Relaxed surfaces of Sc7B8O3 (R-3m)

Miller indices refer to the conventional cell with roughly a = 3.1 Å, c = 65.9 Å. A slab's termination, or an adsorbate's site, needn't be the most stable one. Unless it was free, the lattice is the bulk crystal's, which may come from another functional.

A (0001) slab (8 B, 3 O and 7 Sc atoms), relaxed in r2SCAN with the first 10 atoms held:
18
Lattice="3.1244 0 0 -1.5622 2.7058 0 0 0 35.5587" pbc="T T F"
B 1.562 0.902 12.686
B 0 1.804 12.746
Sc 0 0 14.44
O 1.562 0.902 15.784
Sc 0 1.804 17.125
B 0 0 18.86
B 1.562 0.902 18.863
Sc 0 1.804 20.587
O 1.562 0.902 21.946
Sc 0 0 23.305
Sc 0 0 7.449
B 1.562 0.902 9.166
B 0 1.804 9.166
Sc 0 0 10.948
B 1.562 0.902 24.98
B 0 1.804 24.983
Sc 0 0 26.987
O 1.562 0.902 27.797

A (0001) slab (16 B, 6 O and 14 Sc atoms), relaxed in r2SCAN:
36
Lattice="3.1244 0 0 0 5.4115 0 0 0 36.902" pbc="T T F"
O 0 0.01 7.74
Sc 1.562 4.584 8.69
Sc 0 1.722 8.774
B 1.562 2.724 10.439
B 1.562 0.899 10.537
B 0 3.613 10.571
B 0 5.41 10.585
Sc 0 1.809 12.241
Sc 1.562 4.517 12.261
O 0 0.007 13.627
O 1.562 2.708 13.607
Sc 1.562 0.901 14.959
Sc 0 3.607 14.952
B 0 1.805 16.65
B 1.562 2.707 16.709
B 1.562 4.509 16.655
B 0 5.411 16.709
Sc 1.562 0.902 18.451
Sc 0 3.608 18.451
B 0 1.805 20.193
B 1.562 2.706 20.247
B 1.562 4.509 20.193
B 0 5.41 20.252
Sc 1.562 0.903 21.943
Sc 0 3.608 21.95
O 0 1.797 23.275
O 1.562 4.508 23.295
Sc 1.562 2.698 24.641
Sc 0 5.406 24.661
B 0 1.806 26.317
B 0 3.602 26.331
B 1.562 0.905 26.365
B 1.562 4.492 26.463
Sc 0 0.082 28.128
Sc 1.562 2.631 28.212
O 0 1.794 29.162

A (0 1 -1 17) slab (40 B, 15 O and 35 Sc atoms), relaxed in r2SCAN with the first 30 atoms held:
90
Lattice="3.1244 0 0 1.5622 26.8175 0 0 0 25.5423" pbc="T T F"
Sc 1.562 11.347 10.78
Sc 3.124 3.699 10.946
B 1.562 20.935 10.865
O 1.562 5.315 10.973
Sc 3.124 6.933 11.001
B 3.124 13.292 11.035
B 1.562 8.839 11.23
Sc 3.124 26.129 11.187
B 3.124 1.242 11.433
O 3.124 23.983 11.89
B 1.562 19.906 12.347
B 3.124 12.309 12.549
Sc 3.124 21.836 12.593
B 1.562 7.856 12.744
Sc 1.562 14.215 12.778
O 3.124 15.833 12.806
Sc 1.562 17.449 12.833
B 3.124 0.213 12.914
Sc 3.124 9.8 13
B 3.124 19.388 13.085
Sc 1.562 2.152 13.166
O 3.124 3.768 13.193
Sc 1.562 5.386 13.221
B 1.562 11.745 13.255
Sc 1.562 24.582 13.407
B 3.124 7.292 13.45
B 3.124 26.512 13.653
O 1.562 22.436 14.11
B 3.124 18.359 14.567
B 1.562 10.762 14.769
O 1.562 0.051 7.78
B 1.562 23.001 8.056
Sc 3.124 24.893 8.101
B 3.124 15.487 8.3
Sc 1.562 17.309 8.338
O 3.124 18.97 8.329
Sc 1.562 20.547 8.448
B 1.562 10.989 8.465
Sc 3.124 12.909 8.474
Sc 3.124 0.91 8.736
B 3.124 3.461 8.66
Sc 1.562 5.264 8.71
O 3.124 6.92 8.719
B 3.124 22.494 8.655
Sc 1.562 8.502 8.821
B 1.562 14.89 8.814
B 3.124 10.445 9.003
B 1.562 2.877 9.207
O 1.562 25.459 9.707
B 3.124 21.454 10.135
B 1.562 13.843 10.325
Sc 1.562 23.38 10.419
B 3.124 9.398 10.531
O 1.562 17.396 10.55
Sc 3.124 15.76 10.605
Sc 3.124 19.007 10.625
B 1.562 1.779 10.7
Sc 1.562 20.274 14.861
B 3.124 6.311 14.976
Sc 3.124 12.655 14.994
Sc 3.124 15.886 15.005
O 1.562 14.263 15.058
B 3.124 25.51 15.134
Sc 1.562 8.231 15.185
B 1.562 17.841 15.305
Sc 3.124 0.6 15.383
O 1.562 2.209 15.443
Sc 3.124 3.842 15.397
B 3.124 10.196 15.465
Sc 3.124 23.028 15.579
B 1.562 5.755 15.677
B 1.562 24.975 15.854
O 3.124 20.91 16.339
B 1.562 16.747 16.813
B 3.124 9.147 16.982
Sc 3.124 18.646 17.081
B 1.562 4.71 17.185
Sc 1.562 11.086 17.173
O 3.124 12.676 17.28
Sc 1.562 14.323 17.27
B 3.124 16.14 17.304
B 1.562 23.933 17.324
Sc 3.124 6.691 17.522
B 1.562 8.604 17.514
Sc 3.124 25.876 17.553
O 3.124 0.633 17.671
Sc 1.562 2.296 17.666
B 3.124 4.113 17.701
Sc 1.562 21.602 17.916
B 3.124 23.432 17.929

A (0 1 -1 14) slab (40 B, 15 O and 35 Sc atoms), relaxed in r2SCAN:
90
Lattice="3.1244 0 0 0 25.3678 0 0 0 27.3563" pbc="T T F"
B 0 0.487 7.636
Sc 1.562 2.273 7.559
B 1.562 0.066 8.316
O 1.562 21.934 8.274
Sc 0 23.486 8.265
Sc 0 20.294 8.422
B 1.562 18.492 8.536
O 0 3.122 8.93
Sc 1.562 15.951 8.915
B 0 14.055 9.077
B 0 17.943 9.097
O 1.562 10.024 9.638
Sc 0 11.614 9.617
B 1.562 13.558 9.652
Sc 0 8.382 9.777
B 1.562 6.575 9.88
B 1.562 24.55 9.875
Sc 0 1.148 9.955
Sc 1.562 4.085 10.249
B 0 6.021 10.437
O 0 20.574 10.639
Sc 1.562 22.169 10.579
B 0 24.09 10.643
B 0 17.032 10.679
Sc 1.562 18.964 10.812
B 1.562 12.639 11.248
O 1.562 1.929 11.325
Sc 0 14.614 11.372
B 1.562 16.539 11.426
Sc 1.562 10.234 11.917
B 0 5.041 11.998
O 0 8.629 11.989
B 0 12.129 11.98
Sc 1.562 7.026 12.163
B 0 23.228 12.218
Sc 1.562 25.178 12.271
Sc 0 2.662 12.72
B 1.562 4.599 12.778
Sc 0 20.851 12.925
B 1.562 15.693 13.034
O 1.562 19.222 13.003
B 1.562 22.787 13.001
Sc 0 17.6 13.076
B 0 11.29 13.576
O 0 0.563 13.678
Sc 1.562 13.247 13.678
B 0 15.203 13.781
Sc 0 8.894 14.28
B 1.562 10.8 14.322
B 1.562 3.706 14.355
Sc 0 5.642 14.431
O 1.562 7.271 14.354
B 1.562 21.895 14.578
Sc 0 23.831 14.636
Sc 1.562 1.315 15.085
B 0 3.265 15.138
Sc 1.562 19.467 15.194
B 0 14.364 15.376
Sc 1.562 16.259 15.439
O 0 17.864 15.367
B 0 21.452 15.358
B 1.562 9.954 15.93
Sc 0 11.879 15.984
O 1.562 24.564 16.032
B 1.562 13.854 16.108
Sc 1.562 7.529 16.544
B 0 2.403 16.713
O 0 5.919 16.717
B 0 9.461 16.678
Sc 1.562 4.324 16.777
B 0 20.472 16.919
Sc 1.562 22.408 17.107
Sc 0 25.345 17.401
B 1.562 1.943 17.481
B 1.562 19.918 17.477
Sc 0 18.111 17.579
B 1.562 12.935 17.704
Sc 0 14.879 17.739
O 1.562 16.469 17.718
B 0 8.55 18.259
B 0 12.438 18.279
Sc 1.562 10.542 18.441
O 0 23.371 18.426
B 1.562 8.001 18.82
Sc 0 6.199 18.935
B 1.562 1.059 19.041
Sc 0 3.007 19.091
O 1.562 4.559 19.082
B 0 0.638 19.72
Sc 1.562 24.22 19.797

A (1 0 -1 22) slab (48 B, 18 O and 42 Sc atoms), relaxed in r2SCAN:
108
Lattice="3.1244 0 0 0 29.6278 0 0 0 26.4016" pbc="T T F"
B 0 13.452 7.665
Sc 0 16.049 7.751
B 0 26.728 7.849
Sc 1.562 11.625 7.939
Sc 0 29.314 7.955
O 0 9.96 8.139
B 1.562 14.124 8.075
B 1.562 22.198 8.142
Sc 1.562 24.815 8.076
O 0 18.186 8.174
B 1.562 27.342 8.275
O 0 1.814 8.395
B 1.562 5.863 8.363
Sc 0 20.342 8.396
Sc 1.562 8.39 8.456
Sc 0 3.984 8.628
B 0 22.819 8.655
B 0 6.447 8.9
B 1.562 15.333 9.498
Sc 1.562 17.82 9.639
B 1.562 28.629 9.651
Sc 1.562 1.452 9.844
Sc 0 13.456 9.993
B 0 24.127 9.955
O 1.562 11.817 10.138
O 1.562 20.009 10.058
B 0 7.694 10.241
B 0 15.93 10.166
Sc 0 26.653 10.198
O 1.562 3.639 10.275
Sc 0 10.208 10.407
B 0 29.154 10.38
Sc 1.562 22.229 10.517
B 1.562 24.696 10.665
Sc 1.562 5.819 10.774
B 1.562 8.33 10.892
B 0 17.142 11.491
B 0 0.775 11.675
Sc 0 19.62 11.665
Sc 0 3.239 11.893
Sc 1.562 15.246 11.98
B 1.562 25.951 11.99
O 0 21.818 12.073
B 1.562 9.535 12.238
O 0 13.628 12.194
B 1.562 17.741 12.162
Sc 1.562 28.446 12.19
O 0 5.425 12.341
B 1.562 1.331 12.381
Sc 1.562 12.022 12.423
Sc 0 24.05 12.487
Sc 0 7.648 12.746
B 0 26.499 12.715
B 0 10.134 12.908
B 1.562 18.949 13.494
B 1.562 2.585 13.687
Sc 1.562 21.436 13.655
Sc 1.562 5.034 13.915
Sc 0 17.062 13.979
B 0 27.752 14.02
O 1.562 23.659 14.061
Sc 0 0.638 14.212
B 0 11.342 14.24
O 1.562 15.456 14.208
B 0 19.549 14.164
O 1.562 7.265 14.328
B 0 3.133 14.412
Sc 0 13.837 14.422
Sc 1.562 25.845 14.508
Sc 1.562 9.463 14.736
B 1.562 28.308 14.726
B 1.562 11.942 14.911
B 0 20.754 15.51
Sc 0 23.264 15.628
B 0 4.387 15.736
Sc 0 6.855 15.884
Sc 1.562 18.876 15.995
B 1.562 29.557 16.021
O 0 25.445 16.127
Sc 1.562 2.431 16.204
B 1.562 13.153 16.235
B 1.562 21.389 16.161
O 0 9.075 16.344
O 0 17.267 16.263
B 1.562 4.957 16.446
Sc 1.562 15.628 16.408
Sc 0 27.632 16.558
B 0 0.455 16.75
Sc 0 11.263 16.763
B 0 13.751 16.904
B 1.562 22.636 17.502
B 1.562 6.265 17.746
Sc 1.562 25.1 17.774
Sc 0 20.694 17.946
Sc 1.562 8.742 18.006
B 0 23.221 18.038
O 1.562 27.27 18.006
B 0 1.742 18.127
O 1.562 10.898 18.228
Sc 0 4.269 18.325
B 0 6.886 18.259
B 0 14.959 18.327
O 1.562 19.124 18.263
Sc 1.562 29.397 18.447
Sc 0 17.459 18.463
B 1.562 2.356 18.552
Sc 1.562 13.035 18.651
B 1.562 15.632 18.736
